Relaxed point defects in SiN3Li5 (C2/m)

Each is one defect in a periodic cell, named by the atoms that it adds and removes. Nearby atoms may have rearranged, and its site needn't be the most stable one. Unless it was free, the lattice is the bulk crystal's, which may come from another functional.

C in place of one N atom (CLi60N35Si12, atomic moments summing to 0.6 μB), loosely relaxed in r2SCAN:
108
Lattice="0 -9.7894 0 8.5703 -4.8947 0.0543 -3.4617 0 11.0977" pbc="T T T"
Li 7.672 -11.517 0.717
Li 7.677 -8.055 0.716
Li 2.05 -8.039 0.705
Li 4.815 -6.636 0.703
Li 4.82 -3.148 0.697
Li 2.049 -1.749 0.703
Si 4.729 -9.787 0.785
Si 1.858 -4.894 0.763
Si 7.536 -4.898 0.812
C 0.84 -9.787 1.129
N 6.527 -9.789 1.088
N 3.653 -4.892 1.073
N 6.771 -13.231 1.381
N 3.968 -11.238 1.369
N 3.966 -8.337 1.366
N 6.766 -6.35 1.381
N 1.082 -6.341 1.357
N 1.081 -3.447 1.357
Li -0.099 -4.895 1.993
Li 5.576 -4.896 2.004
Li 2.838 -9.786 2.094
Li 5.832 -11.459 2.155
Li 0.067 -8.059 2.161
Li 5.836 -8.116 2.152
Li 2.973 -6.542 2.156
Li 2.978 -3.245 2.157
Li 0.059 -1.727 2.16
Li 1.118 -9.786 3.418
Li 6.704 -13.023 3.488
Li 3.882 -11.469 3.469
Li 3.887 -8.102 3.468
Li 1.02 -6.556 3.456
Li 6.699 -6.551 3.491
Li 1.025 -3.226 3.452
Li 6.94 -9.785 3.603
Li 4.105 -4.89 3.633
N 5.765 -11.232 4.247
N 0.023 -8.335 4.215
N 5.764 -8.338 4.246
N 2.904 -6.337 4.23
N 2.904 -3.445 4.23
N 0.024 -1.448 4.214
N 3.196 -9.785 4.515
N 0.327 -4.891 4.499
N 6.034 -4.891 4.549
Si -0.735 -9.787 4.8
Si 4.986 -9.785 4.823
Si 2.124 -4.891 4.81
Li 4.876 -12.942 4.92
Li 2.003 -11.486 4.86
Li 2.009 -8.093 4.858
Li -0.852 -6.63 4.865
Li 4.868 -6.635 4.922
Li -0.844 -3.16 4.864
Li 0.246 -8.044 6.243
Li 0.238 -1.737 6.244
Li 5.95 -11.515 6.286
Si 2.992 -9.789 6.331
Li 5.957 -8.055 6.284
Li 3.079 -6.635 6.26
Si 0.124 -4.893 6.315
Li 3.087 -3.147 6.259
Si 5.833 -4.893 6.362
N -0.934 -9.789 6.617
N 4.79 -9.789 6.644
N 1.922 -4.894 6.626
N 5.062 -13.236 6.944
N 2.21 -11.231 6.914
N 2.209 -8.347 6.914
N -0.649 -6.337 6.902
N 5.063 -6.34 6.944
N -0.65 -3.45 6.903
Li -1.825 -4.895 7.546
Li 1.034 -9.79 7.553
Li 3.878 -4.895 7.585
Li 4.097 -11.46 7.702
Li -1.616 -8.107 7.656
Li 4.102 -8.117 7.699
Li 1.233 -6.561 7.688
Li 1.238 -3.226 7.685
Li -1.621 -1.679 7.661
Li 4.997 -13.017 9.02
Li 2.147 -11.456 8.997
Li 2.15 -8.119 8.994
Li -0.722 -6.562 8.989
Li 4.991 -6.556 9.024
Li -0.718 -3.222 8.988
Li -0.518 -9.784 9.079
Li 5.213 -9.785 9.146
Li 2.347 -4.89 9.129
N -1.681 -8.33 9.74
N -1.681 -1.448 9.746
N 4.032 -11.231 9.785
N 4.03 -8.342 9.785
N 1.166 -6.335 9.766
N 1.165 -3.448 9.767
N -1.409 -4.89 10.046
N 1.457 -9.787 10.061
N 4.29 -4.894 10.078
Si -2.46 -9.782 10.306
Li 3.142 -12.951 10.438
Li 0.299 -11.511 10.407
Si 3.256 -9.787 10.367
Li 0.303 -8.066 10.408
Li -2.577 -6.641 10.417
Li 3.129 -6.632 10.438
Si 0.389 -4.892 10.354
Li -2.572 -3.148 10.414
